Relaxed structures from a DFT study of the aqueous cleavage of the B-O bond of B(OH)2-OSi(OH)3 (a cluster model of borosilicate glass) by water (helped by H2PO4⁻); 3 further explicit waters

They can include metastable forms and fragments. Learned potentials proposed many of the starting structures.

The reactants' complex (1 B, 15 H, 14 O, 1 P and 1 Si atoms, charge -1, singlet), relaxed in B3LYP-D4 in a continuum of water:
32
pbc="F F F"
O -0.759 -0.252 3.289
Si -0.506 0.438 1.839
O 0.588 1.636 1.962
O -1.977 0.916 1.342
O 0.057 -0.65 0.717
B 1.295 -1.191 0.415
O 2.221 -1.305 1.43
O 1.591 -1.613 -0.837
O 2.15 2.019 -0.158
O -0.289 -0.975 -2.594
P -1.708 -1.473 -2.388
O -1.86 -1.894 -0.843
O -2.735 -0.262 -2.593
O -2.188 -2.605 -3.231
O 0.403 1.566 -2.191
O 1.527 -1.431 4.139
O -2.056 1.911 -1.162
H 0.026 -0.687 3.714
H 1.193 1.802 1.183
H -2.046 1.329 0.444
H 3.066 -1.682 1.138
H 0.88 -1.411 -1.509
H 1.579 1.819 -0.942
H 2.876 1.378 -0.197
H -1.231 -1.422 -0.248
H -2.534 0.558 -2.062
H 0.174 0.616 -2.396
H 0.602 1.984 -3.042
H 1.397 -2.347 4.431
H 1.892 -1.502 3.23
H -1.136 1.976 -1.531
H -2.493 2.756 -1.347

The products' complex (1 B, 15 H, 14 O, 1 P and 1 Si atoms, charge -1, singlet), relaxed in B3LYP-D4 in a continuum of water:
32
pbc="F F F"
O 0.009 1.502 -3.978
Si -0.617 1.52 -2.467
O -1.385 2.952 -2.381
O 0.602 1.407 -1.374
O -1.636 0.248 -2.292
B 2.689 -1.117 -0.025
O 2.209 -0.595 1.151
O 2.306 -0.726 -1.276
O 3.632 -2.113 0.113
O -2.451 1.391 1.582
P -1.344 0.393 1.456
O -1.271 -0.453 2.803
O 0.031 0.946 1.126
O -1.769 -0.654 0.315
O -0.449 -2.911 0.301
O 0.715 -2.24 2.714
O -2.405 3.587 0.012
H 0.427 0.687 -4.292
H -1.771 3.21 -1.497
H 0.358 1.311 -0.403
H 1.451 -1.726 2.304
H 1.68 0.036 -1.317
H -1.75 -0.115 -1.384
H 3.963 -2.434 -0.739
H -0.526 -1.12 2.842
H 1.427 0.017 1.08
H -1.23 -1.511 0.281
H 0.25 -2.938 -0.37
H 1.08 -2.699 3.485
H 0.02 -2.872 1.165
H -1.838 4.23 0.464
H -2.408 2.786 0.602

An intermediate (1 B, 15 H, 14 O, 1 P and 1 Si atoms, charge -1, singlet), relaxed in B3LYP-D4 in a continuum of water:
32
pbc="F F F"
O -4.395 0.77 0.18
Si -2.781 0.506 0.327
O -2.28 1.354 1.634
O -2.543 -1.101 0.519
O -2.011 1.083 -0.98
B -0.636 1.471 -1.216
O 0.074 1.872 0.001
O -0.479 2.471 -2.234
O 0.087 0.166 -1.746
O 0.064 -1.568 0.138
P 1.051 -1.339 1.278
O 2.328 -2.264 1.089
O 1.645 0.132 1.137
O 0.521 -1.592 2.658
O -1.351 0.003 3.724
O 2.688 0.509 -2.201
O 3.456 -2.013 -1.281
H -4.85 0.403 -0.592
H -1.97 0.847 2.438
H -1.595 -1.387 0.424
H -0.562 2.054 0.716
H -0.989 2.252 -3.026
H 1.046 0.334 -1.97
H 0.089 -0.577 -1.042
H 2.758 -2.186 0.181
H 1.032 0.807 0.692
H -2.024 -0.581 4.107
H -0.664 -0.608 3.34
H 2.955 0.742 -3.105
H 3.044 1.218 -1.64
H 3.21 -1.129 -1.64
H 3.084 -2.651 -1.91

An intermediate (1 B, 15 H, 14 O, 1 P and 1 Si atoms, charge -1, singlet), relaxed in B3LYP-D4 in a continuum of water:
32
pbc="F F F"
O -4.253 0.892 -1.024
Si -2.786 0.564 -0.356
O -2.711 1.191 1.153
O -2.628 -1.073 -0.297
O -1.725 1.263 -1.344
B -0.291 1.515 -1.347
O 0.241 1.795 0.019
O -0.053 2.603 -2.277
O 0.488 0.283 -1.741
O 0.119 -1.604 -0.105
P 0.81 -1.473 1.309
O 2.127 -2.325 1.304
O 1.249 0.018 1.463
O -0.089 -1.979 2.381
O -2.122 -0.401 3.223
O 3.184 0.668 -1.486
O 3.957 -1.665 -0.378
H -5.042 0.681 -0.503
H -2.503 0.584 1.916
H -1.717 -1.413 -0.168
H -0.357 2.366 0.521
H 0.889 2.82 -2.315
H 0.289 0.027 -2.654
H 3.293 1.379 -0.837
H 2.841 -2.06 0.618
H 0.787 0.748 0.865
H -2.862 -0.988 3.441
H -1.391 -1.005 2.93
H 0.33 -0.869 -0.813
H 2.205 0.565 -1.588
H 3.697 -0.803 -0.807
H 4.022 -2.304 -1.104

A reactant or product on its own (10 H, 8 O and 1 P atoms, charge -1, singlet), relaxed in B3LYP-D4 in a continuum of water:
19
pbc="F F F"
O 1.378 0.342 1.634
O 0.027 -2.064 1.336
O 0.271 -1.263 -2.05
O 1.598 0.89 -1.11
O -3.158 1.507 0.122
P -1.759 0.989 0.12
O -1.543 -0.478 -0.202
O -1.115 1.309 1.554
O -0.914 1.879 -0.918
H 1.623 0.548 0.705
H 1.061 -0.591 1.6
H -0.438 -2.309 2.15
H -0.625 -1.524 0.817
H -0.442 -1.019 -1.402
H 0.595 -2.127 -1.753
H 2.278 1.279 -1.68
H 1.299 0.052 -1.552
H -0.169 0.986 1.646
H 0.035 1.594 -1.018
